Relaxed crystal structures

Na2ZnH4 (Fddd), relaxed in r2SCAN:
{"group": "Fddd", "origin": 2, "cell": {"a": 5.999, "b": 12.158, "c": 9.748}, "sites": [["Zn", "8a", 0.125, 0.125, 0.125], ["Na", "16g", 0.125, 0.125, 0.4386], ["H", "32h", -0.0344, 0.0529, 0.2282]]}

NaSiH3 (R3m), relaxed in PBE:
{"group": "R3m", "cell": {"a": 4.478, "c": 12.82}, "sites": [["Si", "3a", 0, 0, 0], ["Na", "3a", 0, 0, 0.4933], ["H", "9b", 0.167, -0.167, -0.0641]]}

Na2GaH5 (C2/m), relaxed in PBE:
{"group": "C2/m", "cell": {"a": 11.93, "b": 5.766, "c": 7.481, "beta": 110.69}, "sites": [["Na", "4i", 0.1377, 0, 0.158], ["Na", "4i", 0.4665, 0, 0.1899], ["Ga", "4i", 0.1984, 0, 0.6462], ["H", "4i", 0.0956, 0, 0.4412], ["H", "4i", 0.3272, 0, 0.6243], ["H", "8j", 0.1878, 0.2277, 0.7661], ["H", "4g", 0, 0.248, 0]]}

Na2ZnH4 (I-42d), relaxed in r2SCAN:
{"group": "I-42d", "cell": {"a": 7.612, "c": 6.823}, "sites": [["Zn", "4b", 0, 0, 0.5], ["Na", "8d", 0.2205, 0.25, 0.125], ["H", "16e", 0.3214, 0.5344, 0.1305]]}

Na2ZnH4 (Pmn21), relaxed in PBE:
{"group": "Pmn2_1", "cell": {"a": 7.595, "b": 5.498, "c": 5.332}, "sites": [["Zn", "2a", 0, 0.7928, 0], ["Na", "4b", 0.248, 0.2673, 0.998], ["H", "4b", 0.1815, 0.6585, 0.9035], ["H", "2a", 0, 0.0745, 0.8918], ["H", "2a", 0, 0.8004, 0.3086]]}

Na2ZnH4 (Pmn21), relaxed in r2SCAN:
{"group": "Pmn2_1", "cell": {"a": 7.198, "b": 5.305, "c": 5.258}, "sites": [["Zn", "2a", 0, 0.7825, 0], ["Na", "4b", 0.2516, 0.2306, 1.0228], ["H", "4b", 0.1907, 0.6343, 0.9425], ["H", "2a", 0, 0.0304, 0.8114], ["H", "2a", 0, 0.8975, 0.2866]]}

Na2ZnH4 (P21/m), relaxed in r2SCAN:
{"group": "P2_1/m", "cell": {"a": 5.313, "b": 5.387, "c": 6.624, "beta": 106.45}, "sites": [["Na", "2e", 0.2045, 0.25, 0.0312], ["Na", "2e", 0.2783, 0.25, 0.5637], ["Zn", "2e", 0.7664, 0.25, 0.2047], ["H", "2e", 0.557, 0.25, 0.3438], ["H", "2e", 0.62, 0.25, 0.952], ["H", "4f", 0.0378, 0.5105, 0.7393]]}

Na2ZnH4 (P-421c), relaxed in r2SCAN:
{"group": "P-42_1c", "cell": {"a": 5.347, "c": 7.258}, "sites": [["Na", "4d", 0, 0.5, 0.1639], ["Zn", "2a", 0, 0, 0], ["H", "8e", 0.1325, 0.2223, 0.8806]]}

NaSiH3 (Pnma), relaxed in PBE:
{"group": "Pnma", "cell": {"a": 7.846, "b": 4.973, "c": 6.507}, "sites": [["Na", "4c", 0.2003, 0.25, 0.1302], ["Si", "4c", 0.0281, 0.25, 0.6482], ["H", "4c", 0.2142, 0.25, 0.5699], ["H", "8d", 0.0616, 0.025, 0.8112]]}

NaZnH3 (C2/c), relaxed in r2SCAN:
{"group": "C2/c", "cell": {"a": 9.886, "b": 9.527, "c": 5.289, "beta": 104.32}, "sites": [["Na", "4e", 0, 0.8999, 0.25], ["Na", "4e", 0, 0.3213, 0.25], ["Zn", "8f", 0.282, 0.0936, 0.2419], ["H", "8f", 0.1148, 0.0987, 0.1667], ["H", "8f", 0.3664, 0.2334, 0.3432], ["H", "8f", 0.3453, 0.0242, -0.0058]]}
